Relaxed crystal structures

Na2MgO2 (Immm), relaxed in r2SCAN:
{"group": "Immm", "cell": {"a": 4.381, "b": 3.018, "c": 10.514}, "sites": [["Mg", "2a", 0, 0, 0], ["Na", "4i", 0, 0, 0.2949], ["O", "4j", 0.5, 0, 0.3699]]}

MgMoO4 (P-1), relaxed in r2SCAN:
{"group": "P-1", "cell": {"a": 5.923, "b": 6.053, "c": 6.861, "alpha": 73.55, "beta": 86.29, "gamma": 64.46}, "sites": [["Mg", "2i", 0.3336, 0.2267, 0.3137], ["Mo", "2i", 0.3217, 0.3819, 0.7632], ["O", "2i", 0.9672, 0.3693, 0.3458], ["O", "2i", 0.455, 0.4959, 0.2538], ["O", "2i", 0.2895, 0.2481, 0.0185], ["O", "2i", 0.4177, 0.1441, 0.6257]]}

MgCrO4 (P-1), relaxed in r2SCAN:
{"group": "P-1", "cell": {"a": 5.401, "b": 5.279, "c": 6.552, "alpha": 69.46, "beta": 85.27, "gamma": 72.1}, "sites": [["Mg", "2i", 0.2887, 0.211, 0.3178], ["Cr", "2i", 0.3203, 0.3658, 0.7702], ["O", "2i", 0.9075, 0.3512, 0.3671], ["O", "2i", 0.4214, 0.548, 0.2114], ["O", "2i", 0.2231, 0.2242, 0.0125], ["O", "2i", 0.3934, 0.1327, 0.6358]]}

MgMnO4 (P-1), relaxed in r2SCAN:
{"group": "P-1", "cell": {"a": 5.305, "b": 4.828, "c": 6.426, "alpha": 61.91, "beta": 82.81, "gamma": 78.12}, "sites": [["Mg", "2i", 0.2503, 0.1376, 0.3544], ["Mn", "2i", 0.3116, 0.3659, 0.7738], ["O", "2i", 0.8736, 0.3035, 0.4125], ["O", "2i", 0.4209, 0.5472, 0.2009], ["O", "2i", 0.1662, 0.2088, 0.0287], ["O", "2i", 0.3821, 0.1127, 0.6587]]}

MgCrO4 (P-1), relaxed in r2SCAN:
{"group": "P-1", "cell": {"a": 5.292, "b": 4.858, "c": 6.458, "alpha": 62.34, "beta": 83.36, "gamma": 78.89}, "sites": [["Mg", "2i", 0.252, 0.1319, 0.3549], ["Cr", "2i", 0.3111, 0.3691, 0.7719], ["O", "2i", 0.8782, 0.3052, 0.4081], ["O", "2i", 0.4232, 0.5383, 0.2018], ["O", "2i", 0.1735, 0.2057, 0.0275], ["O", "2i", 0.3822, 0.1158, 0.6575]]}

MgMoO4 (P-1), relaxed in r2SCAN:
{"group": "P-1", "cell": {"a": 5.341, "b": 5.046, "c": 6.692, "alpha": 61.95, "beta": 83.53, "gamma": 80.51}, "sites": [["Mg", "2i", 0.2522, 0.1227, 0.3615], ["Mo", "2i", 0.3097, 0.367, 0.7759], ["O", "2i", 0.8887, 0.2974, 0.4084], ["O", "2i", 0.4064, 0.5265, 0.2023], ["O", "2i", 0.1752, 0.1818, 0.0489], ["O", "2i", 0.3887, 0.1139, 0.6514]]}

MgCrO4 (P3121), relaxed in r2SCAN:
{"group": "P3_121", "cell": {"a": 5.324, "c": 11.87}, "sites": [["Mg", "3a", 0.4539, 0, "1/3"], ["Cr", "3b", 0.4471, 0, "5/6"], ["O", "6c", 0.4255, 0.3224, 0.3953], ["O", "6c", 0.4049, 0.2694, 0.8752]]}

MgZnO2 (Cmmm), relaxed in SCAN:
{"group": "Cmmm", "cell": {"a": 7.756, "b": 7.738, "c": 3.262}, "sites": [["Mg", "4g", 0.1818, 0, 0], ["Zn", "4j", 0, 0.3192, 0.5], ["O", "4i", 0, 0.1814, 0], ["O", "4h", 0.3152, 0, 0.5]]}

MgWO4 (P-1), relaxed in r2SCAN:
{"group": "P-1", "cell": {"a": 5.34, "b": 5.06, "c": 6.72, "alpha": 61.86, "beta": 83.53, "gamma": 80.75}, "sites": [["Mg", "2i", 0.2525, 0.123, 0.3608], ["W", "2i", 0.3083, 0.3657, 0.7761], ["O", "2i", 0.8899, 0.2981, 0.4077], ["O", "2i", 0.4054, 0.5248, 0.2043], ["O", "2i", 0.1755, 0.1784, 0.0521], ["O", "2i", 0.3879, 0.1128, 0.6517]]}
